Relaxed structures from a DFT study of a free-standing (001) film of 12 cation layers cut from polar orthorhombic (Pca21) HfO2; polar axis c, with 1 × (F⁻ added on the positive face and O replaced by F on the negative face) per 26 Å² cell

They can include metastable forms, forms that only their symmetry keeps from distorting, and reference structures, such as a clean host or a free molecule. Many lattices were held, and may come from another functional. Learned potentials proposed many of the starting structures, and made any amorphous part.

A film (2 F, 24 Hf and 47 O atoms), relaxed in r2SCAN+rVV10:
73
Lattice="5.0147 0 0 0 5.2247 0 0 0 44.1" pbc="T T F"
F 2.179 1.142 7.018
O 0.344 3.294 7.733
O 4.369 0.524 8.202
Hf 3.724 2.357 8.33
Hf 1.16 5.061 8.329
O 2.667 3.888 9.294
O 2.164 1.307 9.5
O 4.498 2.094 10.249
O 0.45 4.624 10.28
Hf 3.638 0.2 10.665
Hf 1.342 2.797 10.756
O 2.747 3.975 11.904
O 2.292 1.356 11.974
O 4.61 0.651 12.591
O 0.437 3.248 12.659
Hf 3.683 2.429 13.213
Hf 1.343 5.056 13.207
O 2.295 1.247 14.474
O 2.733 3.864 14.453
O 4.627 1.949 15.091
O 0.397 4.571 15.093
Hf 3.672 0.177 15.721
Hf 1.35 2.794 15.711
O 2.293 1.377 16.984
O 2.721 3.987 16.979
O 4.631 0.674 17.595
O 0.382 3.287 17.585
Hf 3.671 2.442 18.231
Hf 1.345 5.053 18.229
O 2.294 1.24 19.5
O 2.72 3.854 19.497
O 4.635 1.941 20.101
O 0.379 4.551 20.099
Hf 3.67 0.175 20.744
Hf 1.346 2.787 20.745
O 2.295 1.375 22.015
O 2.721 3.988 22.014
O 4.637 0.676 22.614
O 0.38 3.288 22.614
Hf 3.671 2.44 23.261
Hf 1.346 5.052 23.261
O 2.296 1.238 24.531
O 2.721 3.85 24.529
O 4.637 1.937 25.13
O 0.379 4.548 25.13
Hf 3.671 0.172 25.776
Hf 1.347 2.785 25.776
O 2.296 1.374 27.048
O 2.72 3.986 27.045
O 4.637 0.675 27.646
O 0.38 3.289 27.645
Hf 3.675 2.438 28.294
Hf 1.345 5.051 28.292
O 2.295 1.239 29.565
O 2.721 3.852 29.555
O 4.641 1.937 30.163
O 0.38 4.55 30.169
Hf 3.661 0.17 30.805
Hf 1.359 2.785 30.81
O 2.298 1.379 32.094
O 2.717 3.989 32.067
O 4.624 0.676 32.679
O 0.38 3.287 32.678
Hf 1.319 5.06 33.309
Hf 3.718 2.419 33.367
O 2.689 3.873 34.514
O 2.271 1.245 34.597
O 0.291 4.516 35.219
O 4.64 1.931 35.313
Hf 3.519 0.103 35.831
Hf 1.466 2.863 35.834
O 2.543 4.086 36.994
F 2.362 1.458 37.082
